Relaxed point defects in CdZn4Se4S (Imm2)

Each is one defect in a periodic cell, named by the atoms that it adds and removes. Nearby atoms may have rearranged, and its site needn't be the most stable one. Unless it was free, the lattice is the bulk crystal's, which may come from another functional.

Zn in place of one S atom (Cd5S4Se20Zn21, charge -3, atomic moments summing to 0.5 μB), relaxed in r2SCAN:
50
Lattice="-8.0588 0 5.7223 2.0147 10.0553 2.8611 -4.0294 0 -11.4445" pbc="T T T"
Se -3.958 2.093 -9.762
Zn -6.072 1.975 -8.528
S -6.042 0.005 -7.258
Se -6.136 3.966 -7.053
Se -1.994 7.998 -7.013
Cd -8.178 0.016 -5.837
Cd -3.998 0.067 -5.678
Zn -4.115 4.097 -5.697
Zn -4.024 8.088 -5.663
Zn -8.079 4.057 -5.547
Se -4.057 6.066 -4.254
Se -3.999 2.227 -4.197
Se -8.016 2.066 -4.123
Se -8.099 6.064 -4.133
Zn -2.05 5.987 -2.867
Zn -5.956 1.925 -2.754
Zn -1.799 2.193 -2.772
Zn -6.028 6.024 -2.797
Zn -10.006 1.999 -2.688
Zn -10.094 6.016 -2.687
Zn -1.963 0.016 -2.24
S -10.016 0 -1.492
Se -5.946 4.027 -1.396
Se -2.163 7.892 -1.431
Se -10.047 4.021 -1.273
Se -1.958 4.128 -1.296
Se -6.077 7.979 -1.315
Cd -0.608 0.162 -0.073
Zn -7.941 4.192 0.004
Zn -3.984 4.002 0.12
Zn 0.026 3.98 0.148
Zn -8.086 8.085 0.109
Zn -4.06 8.117 0.093
Zn -0.29 7.875 0.236
Se -7.9 2.257 1.41
S -3.883 10.035 1.383
Se -4.029 2.017 1.522
Se -4.015 6.045 1.503
Se -0.027 5.901 1.633
Se -8.018 6.082 1.553
Cd -1.422 9.767 2.698
Zn -6.007 1.955 2.936
Cd -5.934 10.021 2.912
Zn -5.977 5.945 2.979
Zn -2.067 5.984 3.013
S -6.25 0.022 4.226
Se -6.033 3.945 4.439
Se -6.113 7.854 4.424
Se -2.103 7.886 4.537
Zn -4.155 8.106 5.852

Zn in place of one Se atom (Cd5S5Se19Zn21, charge +4), relaxed in r2SCAN:
50
Lattice="-8.0588 0 5.7223 2.0147 10.0553 2.8611 -4.0294 0 -11.4445" pbc="T T T"
Zn -6.576 1.881 -8.231
Zn -4.034 4.323 -8.23
Se -6.059 3.938 -7.053
Se -2 7.927 -6.97
Zn -4.076 8.013 -5.663
Zn -8.308 4.112 -5.456
Zn -4.048 3.999 -5.395
S -4.012 9.992 -4.448
Se -7.977 2.063 -4.25
Se -7.966 6.1 -4.207
Se -4.032 6.058 -4.204
Se -4.006 2.009 -4.137
Cd -6.034 9.928 -2.887
Cd -2.032 10.024 -2.886
Zn -5.998 1.954 -2.757
Zn -1.98 2.018 -2.785
Zn -2.039 5.935 -2.82
Zn -5.99 5.937 -2.745
Zn -9.845 6.053 -2.744
Zn -9.525 1.874 -2.486
S -2.058 0.033 -1.563
Se -6.033 3.951 -1.354
Se -10.065 3.939 -1.33
Se -2.051 3.976 -1.338
Se -6.027 7.885 -1.312
Se -2.054 7.888 -1.349
Zn -0.004 4.518 -0.331
Zn -0.056 8.35 -0.169
Zn -4.052 4.112 0.072
Zn -7.987 8.023 0.074
Zn -4.031 8.078 0.064
Zn -7.798 4.088 0.255
S -8.08 9.991 1.303
S -4.058 10.031 1.276
Se -8.092 2.06 1.502
Se -4.086 2.105 1.472
Se -4.096 6.07 1.482
Se 0.025 6.011 1.56
Se -8.072 6.065 1.551
Cd -6.028 9.954 2.833
Cd -2.079 10.014 2.811
Zn -6.104 1.95 2.861
Zn -6.054 5.991 2.924
Zn -2.21 6.065 2.903
S -5.989 0.012 4.123
Se -6.025 3.951 4.336
Se -2.013 7.925 4.384
Se -6.041 7.891 4.452
Zn -3.997 8.089 5.767
Cd -6.029 9.586 8.246

Zn in place of one Se atom (Cd5S5Se19Zn21, charge -2), loosely relaxed in r2SCAN:
50
Lattice="-8.0588 0 5.7223 2.0147 10.0553 2.8611 -4.0294 0 -11.4445" pbc="T T T"
Zn -4.03 2.174 -9.494
Zn -6.035 1.638 -8.524
Se -6.057 3.899 -7.055
Se -2.053 8.234 -7.145
Zn -4.049 4.095 -5.679
Zn -4.004 8.059 -5.671
Cd -8.263 0.024 -5.62
Zn -8.005 4.123 -5.624
Se -4.033 2.095 -4.25
Se -4.037 6.055 -4.196
S -4.209 9.869 -4.231
Se -8.002 2.171 -4.132
Se -8.064 6.095 -4.149
Cd -2.015 10.037 -2.975
Zn -5.997 1.987 -2.794
Zn -2.074 1.965 -2.822
Zn -2.028 5.929 -2.771
Zn -6.044 5.983 -2.76
Zn -10.051 2.296 -2.738
Zn -10.108 6.131 -2.728
S -10.036 0.096 -1.577
Se -1.975 3.953 -1.353
Se -6.009 3.984 -1.306
Se -6.093 7.913 -1.256
Se -2.013 7.915 -1.338
Se -9.977 4.206 -1.186
Cd -0.256 0.738 -0.142
Zn 0.244 3.487 -0.077
Zn -3.97 4.03 0.083
Zn -0.009 7.851 0.105
Zn -4.024 8.059 0.057
Zn -8.162 8.152 0.07
Zn -7.986 4.158 0.178
S -0.086 9.949 1.153
S -4.043 10.041 1.285
Se -4.059 2.041 1.513
Se 0.04 5.801 1.479
Se -3.962 6.056 1.493
Se -8.069 2.125 1.556
Se -8.044 6.164 1.575
Cd -1.994 10.008 2.802
Zn -6.017 1.96 2.913
Zn -1.945 5.863 2.934
Zn -5.976 6.052 2.901
Cd -6.064 10.043 2.851
S -6.135 0.007 4.17
Se -5.892 4.033 4.259
Se -6.014 7.937 4.444
Se -2.003 7.878 4.374
Zn -3.984 8.081 5.835

Zn in place of one Se atom (Cd5S5Se19Zn21, charge -4), loosely relaxed in r2SCAN:
50
Lattice="-8.0588 0 5.7223 2.0147 10.0553 2.8611 -4.0294 0 -11.4445" pbc="T T T"
Zn -4.148 2.547 -9.708
Zn -5.855 1.872 -8.388
Se -2.045 7.932 -7.059
Se -6.124 4.041 -6.948
Cd -4.04 0.036 -5.819
Cd -8.222 0.039 -5.682
Zn -3.999 4.107 -5.711
Zn -4.014 8.068 -5.67
Zn -8.116 4.105 -5.559
Cd -11.838 0.511 -5.406
S -4.153 9.925 -4.295
Se -4 2.127 -4.218
Se -4.083 6.074 -4.214
Se -8.078 2.126 -4.102
Se -8.112 6.084 -4.111
Zn -10.416 1.455 -3.061
Zn -6.03 1.998 -2.847
Zn -2.006 2.001 -2.781
Zn -6.064 5.951 -2.759
Zn -2.072 6.046 -2.816
Zn -10.179 5.922 -2.696
S -5.961 0.006 -1.581
S -1.863 0.083 -1.529
Se -10.095 3.866 -1.397
Se -2.058 4.071 -1.439
Se -6.044 3.968 -1.323
Se -6.075 7.911 -1.277
Se -1.99 7.992 -1.329
Cd -3.881 0.06 -0.038
Zn 0.026 3.956 -0.009
Zn -8.155 4.078 0.018
Zn -3.993 4.048 0.073
Zn -8.151 7.94 0.082
Zn -4.013 8.079 0.053
Zn 0.014 8.186 0.166
S -7.972 9.836 1.401
Se -8.066 2.113 1.508
Se -3.987 6.08 1.487
Se 0.009 6.153 1.477
Se -4.003 2.124 1.562
Se -8.06 6.003 1.562
Zn -6.026 1.98 2.876
Zn -1.948 5.919 2.921
Zn -6 5.995 2.904
Cd -5.929 10.016 2.87
Se -5.979 4.024 4.295
Se -6.014 7.902 4.442
Se -1.99 7.933 4.353
Zn -3.97 8.02 5.799
S -4.027 10.021 6.911

Zn in place of one Se atom (Cd5S5Se19Zn21, charge +3, atomic moments summing to 0.5 μB), relaxed in r2SCAN:
50
Lattice="-8.0588 0 5.7223 2.0147 10.0553 2.8611 -4.0294 0 -11.4445" pbc="T T T"
Zn -4.012 3.655 -8.739
Zn -6.425 1.936 -8.265
Se -5.996 4.002 -7.054
Se -2.003 7.956 -6.977
Zn -4.067 8.036 -5.645
Zn -8.155 4.118 -5.548
Zn -4.021 4.068 -5.486
S -3.996 10.021 -4.424
Se -8.026 2.098 -4.223
Se -8.015 6.095 -4.188
Se -4.021 6.08 -4.174
Se -4.029 2.081 -4.144
Cd -6.026 9.98 -2.872
Zn -6.034 1.978 -2.755
Zn -1.998 1.987 -2.793
Zn -6.015 5.959 -2.755
Zn -2.018 5.95 -2.781
Cd -2.014 10.043 -2.842
Zn -9.955 6.041 -2.743
Zn -9.726 1.945 -2.568
Se -10.096 4.004 -1.321
Se -6.036 3.976 -1.338
Se -2.037 3.957 -1.321
Se -6.028 7.913 -1.311
Se -2.044 7.902 -1.317
Zn 0.004 4.388 -0.205
Zn -0.04 8.171 -0.044
Zn -4.049 4.124 0.093
Zn -7.997 8.047 0.078
Zn -4.036 8.077 0.085
Zn -7.914 4.086 0.179
S -8.094 10.028 1.297
S -4.057 10.049 1.288
S -0.049 10.054 1.295
Se -8.079 2.081 1.525
Se -4.05 2.123 1.507
Se -8.073 6.07 1.543
Se -4.065 6.08 1.527
Se 0.014 6.008 1.595
Cd -6.048 9.999 2.831
Cd -2.073 10.04 2.833
Zn -6.079 1.98 2.888
Zn -6.059 5.989 2.94
Zn -2.124 6.043 2.936
S -5.989 0.021 4.132
Se -6.016 3.963 4.372
Se -6.045 7.916 4.439
Se -2.015 7.945 4.403
Zn -4.011 8.08 5.783
Cd -6.029 9.649 8.274

Zn in place of one Se atom (Cd5S5Se19Zn21, charge -1, atomic moments summing to 0.6 μB), relaxed in r2SCAN:
50
Lattice="-8.0588 0 5.7223 2.0147 10.0553 2.8611 -4.0294 0 -11.4445" pbc="T T T"
Zn -4.029 2.228 -9.559
Zn -6.025 1.935 -8.321
Se -2.04 8.267 -7.172
Se -6.101 4.006 -6.948
Cd -8.169 0.018 -5.662
Zn -3.992 8.107 -5.696
Zn -8.106 4.107 -5.554
Zn -4.037 4.118 -5.619
S -4.119 9.978 -4.305
Se -4.07 2.096 -4.229
Se -4.044 6.115 -4.203
Se -8.099 2.135 -4.097
Se -8.081 6.095 -4.126
Cd -2.016 10.01 -2.901
Zn -2.077 1.907 -2.848
Zn -6.05 1.986 -2.78
Zn -6.044 5.988 -2.757
Zn -2.033 5.975 -2.813
Zn -10.136 6.131 -2.733
Zn -10.097 2.102 -2.578
S -10.027 0.003 -1.498
Se -2.065 3.955 -1.448
Se -6.03 3.987 -1.311
Se -6.068 7.932 -1.274
Se -2.005 7.896 -1.303
Se -10.023 4.165 -1.214
Zn 0.037 3.476 -0.261
Cd -0.047 0.693 -0.248
Zn -8.144 8.13 0.033
Zn -3.996 4.055 0.076
Zn 0.005 7.829 0.117
Zn -4.024 8.056 0.074
Zn -8.016 4.126 0.155
S -0.02 9.932 1.191
S -4.017 10.042 1.298
Se -3.94 2.082 1.522
Se 0.018 5.732 1.475
Se -8.061 6.143 1.532
Se -3.991 6.053 1.508
Se -8.046 2.109 1.559
Cd -1.961 10.037 2.805
Zn -5.951 1.969 2.869
Zn -1.964 5.894 2.92
Zn -6.017 6.015 2.897
Cd -6.005 10.017 2.884
Se -5.953 3.998 4.28
Se -6.016 7.897 4.444
Se -1.987 7.899 4.358
Zn -3.975 8.029 5.802
S -4.007 10.045 6.956

Zn in place of one Se atom (Cd5S5Se19Zn21, charge -3, atomic moments summing to 0.5 μB), relaxed in r2SCAN:
50
Lattice="-8.0588 0 5.7223 2.0147 10.0553 2.8611 -4.0294 0 -11.4445" pbc="T T T"
Zn -4.181 2.506 -9.676
Zn -5.913 1.997 -8.285
Se -2.041 8.002 -7.084
Se -6.159 4.078 -6.89
Cd -4.032 0.009 -5.779
Cd -8.16 0.024 -5.698
Zn -4.006 4.115 -5.692
Zn -4.015 8.089 -5.676
Cd -11.679 0.561 -5.487
Zn -8.166 4.103 -5.528
S -4.111 9.979 -4.317
Se -4.011 2.12 -4.212
Se -4.066 6.1 -4.219
Se -8.088 2.103 -4.106
Se -8.116 6.102 -4.108
Zn -10.387 1.362 -3.092
Zn -6.037 2.005 -2.834
Zn -2.008 1.974 -2.782
Zn -6.059 5.971 -2.773
Zn -2.05 6.056 -2.826
Zn -10.184 5.972 -2.695
S -5.955 0.01 -1.576
S -1.821 0.072 -1.484
Se -2.098 4.061 -1.47
Se -10.136 3.885 -1.427
Se -6.05 3.981 -1.326
Se -6.071 7.92 -1.282
Se -1.971 7.973 -1.288
Zn -0.058 3.845 -0.077
Cd -3.882 0.073 -0.038
Zn -8.176 4.045 -0.015
Zn -4.004 4.058 0.08
Zn -8.148 7.941 0.079
Zn -4.013 8.076 0.059
Zn 0.037 8.14 0.214
S -7.974 9.826 1.423
Se -8.065 2.101 1.504
Se -8.072 5.98 1.522
Se -3.997 6.08 1.502
Se -0.009 6.058 1.469
Se -3.97 2.138 1.571
Zn -6.011 2.011 2.862
Zn -1.96 5.924 2.929
Zn -6.021 5.985 2.899
Cd -5.92 10.006 2.872
Se -6.014 4.019 4.306
Se -1.99 7.944 4.346
Se -6.026 7.897 4.435
Zn -3.982 8.016 5.778
S -3.97 10.038 6.882

Se in place of one Zn atom (Cd10S10Se41Zn39, charge +2), relaxed in r2SCAN:
100
Lattice="2.0147 -10.0553 8.5834 8.0588 0 -11.4445 6.0441 10.0553 8.5834" pbc="T T T"
S 6.055 -0.004 -7.296
Se 10.085 3.983 -7.008
Zn 8.061 -4.015 -5.692
Cd 8.06 0.006 -5.737
Se 7.93 -6.091 -4.263
Se 8.057 -2.119 -4.169
Se 8.057 2.107 -4.162
Se 12.087 6.055 -4.166
Se 10.076 -5.992 -2.75
Zn 6.036 -1.983 -2.778
Zn 10.081 -1.935 -2.84
Zn 6.05 1.981 -2.769
Zn 10.07 1.993 -2.769
Zn 10.072 5.952 -2.757
S 2.037 -0.028 -1.574
S 6.053 -0.005 -1.567
S 10.074 -0.01 -1.565
Se 10.075 -8.032 -1.261
Se 6.025 -3.979 -1.32
Se 6.063 3.987 -1.334
Se 10.07 3.976 -1.318
Se 14.098 7.939 -1.297
Se 10.083 -3.917 -1.209
Cd 4.05 -0.023 -0.024
Cd 8.06 0.018 -0.021
Cd 12.1 0.007 -0.032
Zn 4.006 -4.086 0.101
Zn 8.066 4.088 0.097
Zn 12.082 4.082 0.075
Zn 12.068 8.049 0.079
Zn 7.937 -8.053 0.153
Zn 7.947 -4.083 0.166
Zn 12.214 -4.095 0.172
Se 4.03 -6.074 1.536
Se 4.049 2.101 1.539
Se 8.064 6.062 1.546
Se 12.08 6.057 1.537
Se 8.056 -6.07 1.562
Se 4.036 -2.12 1.554
Se 8.06 -2.101 1.554
Se 12.081 -2.103 1.552
Se 8.052 2.119 1.551
Se 12.067 2.119 1.551
Zn 2.025 -1.983 2.93
Zn 14.103 -2.038 2.943
Zn 14.094 1.888 2.863
Zn 10.049 1.978 2.949
Zn 6.024 -5.971 2.962
Zn 10.075 -5.976 2.984
Zn 6.041 -1.991 2.952
Zn 10.067 -2.007 2.958
Zn 2.132 2.01 3.017
Zn 6.055 1.998 2.959
Zn 6.078 5.966 2.978
Zn 10.066 5.967 2.959
S 6.041 -0.002 4.149
S 14.074 -0.028 4.145
S 2.009 0.002 4.151
S 10.061 -0.011 4.15
Se 6.054 -7.946 4.411
Se 2.016 -3.991 4.376
Se 6.059 -3.991 4.4
Se 10.076 -3.993 4.408
Se 6.043 3.984 4.407
Se 10.059 3.978 4.392
Se 10.079 7.935 4.41
Zn 4.023 -8.169 5.731
Zn 4.027 -4.012 5.75
Cd 4.041 0.01 5.696
Cd 8.051 0 5.699
Cd 12.057 -0.039 5.698
Zn 8.07 -4.071 5.826
Zn 4.059 4.072 5.85
Zn 8.049 4.069 5.822
Zn 8.059 8.024 5.792
Zn 11.981 4.082 5.88
Se 4.16 -6.088 7.185
Se 4.039 -2.116 7.27
Se 8.06 -2.11 7.274
Se 12.08 -2.131 7.279
Se 4.022 2.102 7.284
Se 8.051 2.108 7.273
Se 12.063 2.089 7.264
Se 8.053 6.055 7.263
Cd 6.039 9.933 8.466
Zn 6.158 -5.96 8.739
Zn 6.059 -1.976 8.665
Zn 10.065 -2.009 8.674
Zn 6.037 1.999 8.661
Zn 10.046 1.979 8.675
Zn 6.044 5.961 8.678
S 6.044 0.006 9.871
S 10.082 -0.01 9.872
Se 6.073 -3.972 10.128
Se 6.039 3.985 10.121
Cd 8.064 -0.024 11.397
Cd 12.085 -0.016 11.416
Zn 8.054 4.072 11.509
Se 8.057 -2.115 12.998
Se 8.056 2.101 12.976

One Cd vacancy (Cd9S10Se40Zn40, charge -2), relaxed in r2SCAN:
99
Lattice="2.0147 -10.0553 8.5834 8.0588 0 -11.4445 6.0441 10.0553 8.5834" pbc="T T T"
S 6.041 -0.006 -7.31
Se 10.072 3.97 -7.059
Cd 8.056 -0.01 -5.787
Zn 8.074 -4.108 -5.625
Se 8.072 -6.086 -4.185
Se 8.06 -2.111 -4.178
Se 8.055 2.101 -4.174
Se 12.105 6.074 -4.189
Zn 6.04 -1.983 -2.78
Zn 10.071 -2.02 -2.772
Zn 6.031 1.975 -2.778
Zn 10.07 1.989 -2.779
Zn 10.105 5.99 -2.77
Zn 10.072 -6.11 -2.703
S 10.074 -0.011 -1.568
S 1.841 0.001 -1.48
S 6.018 -0.003 -1.547
Se 10.074 -8.146 -1.449
Se 14.112 8.144 -1.445
Se 6.054 -3.985 -1.326
Se 10.073 -4.021 -1.334
Se 6.045 3.982 -1.326
Se 10.083 3.986 -1.326
Cd 3.881 -0.002 -0.091
Zn 8.173 -8.075 0.002
Cd 8.043 -0.002 -0.028
Cd 12.095 -0.008 -0.014
Zn 12.208 8.062 -0.002
Zn 4.025 -4.062 0.091
Zn 8.071 -4.1 0.09
Zn 12.075 -4.089 0.095
Zn 8.062 4.084 0.084
Zn 12.108 4.084 0.106
Se 4.036 -6.059 1.535
Se 8.07 -6.087 1.529
Se 4.026 -2.096 1.542
Se 4.025 2.095 1.544
Se 8.066 6.063 1.538
Se 12.11 6.08 1.53
Se 8.061 -2.117 1.552
Se 12.107 -2.12 1.558
Se 8.07 2.113 1.556
Se 12.102 2.107 1.552
Zn 6.056 -5.988 2.95
Zn 10.08 -5.979 2.945
Zn 1.914 -1.996 2.864
Zn 6.027 -1.997 2.933
Zn 10.086 -1.993 2.94
Zn 1.906 1.985 2.854
Zn 6.028 1.993 2.934
Zn 14.123 -1.9 3.011
Zn 14.113 1.896 2.999
Zn 10.1 1.988 2.954
Zn 6.044 5.999 2.962
Zn 10.102 5.986 2.952
S 2.015 -0.001 4.129
S 6.063 -0.002 4.155
S 10.116 -0.007 4.164
S 14.276 0.001 4.233
Se 6.034 -7.951 4.414
Se 2.015 -3.975 4.389
Se 6.043 -3.996 4.4
Se 10.084 -3.994 4.403
Se 6.055 3.99 4.394
Se 10.082 3.994 4.4
Se 10.065 7.949 4.418
Cd 12.245 -0.001 5.637
Cd 4.013 -0.001 5.673
Cd 8.094 0.008 5.69
Zn 4.015 -4.114 5.822
Zn 8.061 -4.092 5.804
Zn 4.024 4.101 5.807
Zn 8.069 4.118 5.829
Zn 12.117 4.071 5.815
Zn 4.019 -8.167 5.863
Zn 8.054 8.164 5.869
Se 4.025 -6.089 7.258
Se 4.031 -2.114 7.267
Se 8.066 -2.116 7.268
Se 12.106 -2.101 7.264
Se 4.034 2.112 7.267
Se 8.073 2.121 7.274
Se 12.108 2.1 7.265
Se 8.057 6.088 7.267
Zn 10.1 -1.995 8.648
Zn 6.028 -5.997 8.677
Zn 6.043 -1.996 8.668
Zn 6.051 2.028 8.677
Zn 10.109 1.998 8.664
Zn 6.047 6.104 8.754
S 6.05 0.009 9.867
S 10.068 -0.004 9.873
Se 6.044 -3.996 10.119
Se 6.052 4.021 10.121
Cd 8.062 0.006 11.446
Cd 12.104 -0.003 11.409
Zn 8.065 4.079 11.55
Se 8.064 -2.109 13
Se 8.062 2.118 13
